Relaxed structures from a DFT study of Ge (Fd-3m); in shear on (111) along [-1-12]

They can include metastable forms, forms that only their symmetry keeps from distorting, and reference structures, such as a clean host or a free molecule. Many lattices were held, and may come from another functional.

The crystal (Ge), relaxed in r2SCAN with its shear strain held at 1.4% and its other strains free:
{"group": "C2/m", "cell": {"a": 6.967, "b": 4.011, "c": 3.993, "beta": 124.76}, "sites": [["Ge", "4i", 0.1253, 0, 0.375]]}

The crystal (Ge), relaxed in r2SCAN with its shear strain held at 3.5% and its other strains free:
{"group": "C2/m", "cell": {"a": 6.979, "b": 4.003, "c": 3.957, "beta": 123.98}, "sites": [["Ge", "4i", 0.1257, 0, 0.3748]]}

The crystal (Ge), relaxed in r2SCAN with its shear strain held at 7% and its other strains free:
{"group": "C2/m", "cell": {"a": 6.99, "b": 3.992, "c": 3.9, "beta": 122.59}, "sites": [["Ge", "4i", 0.1265, 0, 0.3742]]}

The crystal (Ge), relaxed in r2SCAN with its shear strain held at 10.5% and its other strains free:
{"group": "C2/m", "cell": {"a": 6.996, "b": 3.983, "c": 3.847, "beta": 121.1}, "sites": [["Ge", "4i", 0.1272, 0, 0.3733]]}

The crystal (Ge), relaxed in r2SCAN with its shear strain held at 14% and its other strains free:
{"group": "C2/m", "cell": {"a": 6.985, "b": 3.978, "c": 3.799, "beta": 119.47}, "sites": [["Ge", "4i", 0.1282, 0, 0.3718]]}

The crystal (Ge), relaxed in r2SCAN with its shear strain held at 17.5% and its other strains free:
{"group": "C2/m", "cell": {"a": 6.968, "b": 3.973, "c": 3.756, "beta": 117.74}, "sites": [["Ge", "4i", 0.1293, 0, 0.3699]]}

The crystal (Ge), relaxed in r2SCAN with its shear strain held at 21% and its other strains free:
{"group": "C2/m", "cell": {"a": 6.944, "b": 3.975, "c": 3.716, "beta": 115.95}, "sites": [["Ge", "4i", 0.131, 0, 0.3682]]}

The crystal (Ge), relaxed in r2SCAN with its shear strain held at 28% and its other strains free:
{"group": "C2/m", "cell": {"a": 6.893, "b": 3.98, "c": 3.633, "beta": 112.32}, "sites": [["Ge", "4i", 0.1358, 0.5, 0.8656]]}

The crystal (Ge), relaxed in r2SCAN with its shear strain held at 26.25% and its other strains free:
{"group": "C2/m", "cell": {"a": 6.905, "b": 3.978, "c": 3.654, "beta": 113.22}, "sites": [["Ge", "4i", 0.1343, 0, 0.366]]}

The crystal (Ge), relaxed in r2SCAN with its shear strain held at 24.5% and its other strains free:
{"group": "C2/m", "cell": {"a": 6.917, "b": 3.976, "c": 3.675, "beta": 114.13}, "sites": [["Ge", "4i", 0.133, 0, 0.3666]]}

The crystal (Ge), relaxed in PBEsol with its shear strain held at 1.4% and its other strains free:
{"group": "C2/m", "cell": {"a": 6.96, "b": 4.007, "c": 3.989, "beta": 124.76}, "sites": [["Ge", "4i", 0.1253, 0, 0.375]]}

The crystal (Ge), relaxed in PBEsol with its shear strain held at 3.5% and its other strains free:
{"group": "C2/m", "cell": {"a": 6.972, "b": 3.999, "c": 3.953, "beta": 123.98}, "sites": [["Ge", "4i", 0.1258, 0, 0.3748]]}

The crystal (Ge), relaxed in PBEsol with its shear strain held at 7% and its other strains free:
{"group": "C2/m", "cell": {"a": 6.986, "b": 3.987, "c": 3.896, "beta": 122.6}, "sites": [["Ge", "4i", 0.1266, 0, 0.3742]]}

The crystal (Ge), relaxed in PBEsol with its shear strain held at 10.5% and its other strains free:
{"group": "C2/m", "cell": {"a": 6.986, "b": 3.98, "c": 3.844, "beta": 121.08}, "sites": [["Ge", "4i", 0.1275, 0, 0.373]]}

The crystal (Ge), relaxed in PBEsol with its shear strain held at 14% and its other strains free:
{"group": "C2/m", "cell": {"a": 6.976, "b": 3.974, "c": 3.795, "beta": 119.46}, "sites": [["Ge", "4i", 0.1285, 0, 0.3714]]}

The crystal (Ge), relaxed in PBEsol with its shear strain held at 17.5% and its other strains free:
{"group": "C2/m", "cell": {"a": 6.956, "b": 3.971, "c": 3.748, "beta": 117.75}, "sites": [["Ge", "4i", 0.1298, 0, 0.3696]]}

The crystal (Ge), relaxed in PBEsol with its shear strain held at 21% and its other strains free:
{"group": "C2/m", "cell": {"a": 6.931, "b": 3.97, "c": 3.703, "beta": 115.98}, "sites": [["Ge", "4i", 0.1317, 0, 0.3676]]}

The crystal (Ge), relaxed in PBEsol with its shear strain held at 24.5% and its other strains free:
{"group": "C2/m", "cell": {"a": 6.903, "b": 3.973, "c": 3.655, "beta": 114.2}, "sites": [["Ge", "4i", 0.134, 0, 0.3657]]}

The crystal (Ge), relaxed in PBEsol with its shear strain held at 28% and its other strains free:
{"group": "C2/m", "cell": {"a": 6.875, "b": 3.98, "c": 3.6, "beta": 112.44}, "sites": [["Ge", "4i", 0.137, 0.5, 0.8638]]}

The crystal (Ge), relaxed in PBEsol with its shear strain held at 22.33% and its other strains free:
{"group": "C2/m", "cell": {"a": 6.919, "b": 3.97, "c": 3.684, "beta": 115.3}, "sites": [["Ge", "4i", 0.1324, 0, 0.3667]]}

The crystal (Ge), relaxed in RPBE with its shear strain held at 1.4% and its other strains free:
{"group": "C2/m", "cell": {"a": 7.135, "b": 4.107, "c": 4.088, "beta": 124.76}, "sites": [["Ge", "4i", 0.1253, 0, 0.375]]}

The crystal (Ge), relaxed in RPBE with its shear strain held at 3.5% and its other strains free:
{"group": "C2/m", "cell": {"a": 7.145, "b": 4.101, "c": 4.051, "beta": 123.98}, "sites": [["Ge", "4i", 0.1258, 0, 0.3749]]}

The crystal (Ge), relaxed in RPBE with its shear strain held at 7% and its other strains free:
{"group": "C2/m", "cell": {"a": 7.158, "b": 4.089, "c": 3.993, "beta": 122.59}, "sites": [["Ge", "4i", 0.1265, 0, 0.3743]]}

The crystal (Ge), relaxed in RPBE with its shear strain held at 10.5% and its other strains free:
{"group": "C2/m", "cell": {"a": 7.159, "b": 4.082, "c": 3.941, "beta": 121.07}, "sites": [["Ge", "4i", 0.1273, 0, 0.3732]]}

The crystal (Ge), relaxed in RPBE with its shear strain held at 14% and its other strains free:
{"group": "C2/m", "cell": {"a": 7.151, "b": 4.078, "c": 3.89, "beta": 119.46}, "sites": [["Ge", "4i", 0.1283, 0, 0.3718]]}

The crystal (Ge), relaxed in RPBE with its shear strain held at 17.5% and its other strains free:
{"group": "C2/m", "cell": {"a": 7.137, "b": 4.076, "c": 3.845, "beta": 117.77}, "sites": [["Ge", "4i", 0.1295, 0, 0.3703]]}

The crystal (Ge), relaxed in RPBE with its shear strain held at 21% and its other strains free:
{"group": "C2/m", "cell": {"a": 7.116, "b": 4.076, "c": 3.803, "beta": 115.99}, "sites": [["Ge", "4i", 0.131, 0, 0.3687]]}

The crystal (Ge), relaxed in RPBE with its shear strain held at 28% and its other strains free:
{"group": "C2/m", "cell": {"a": 7.074, "b": 4.087, "c": 3.712, "beta": 112.45}, "sites": [["Ge", "4i", 0.1361, 0.5, 0.8666]]}

The crystal (Ge), relaxed in RPBE with its shear strain held at 26.25% and its other strains free:
{"group": "C2/m", "cell": {"a": 7.087, "b": 4.083, "c": 3.738, "beta": 113.34}, "sites": [["Ge", "4i", 0.1346, 0, 0.3672]]}

The crystal (Ge), relaxed in RPBE with its shear strain held at 24.5% and its other strains free:
{"group": "C2/m", "cell": {"a": 7.096, "b": 4.08, "c": 3.76, "beta": 114.22}, "sites": [["Ge", "4i", 0.1333, 0, 0.3676]]}
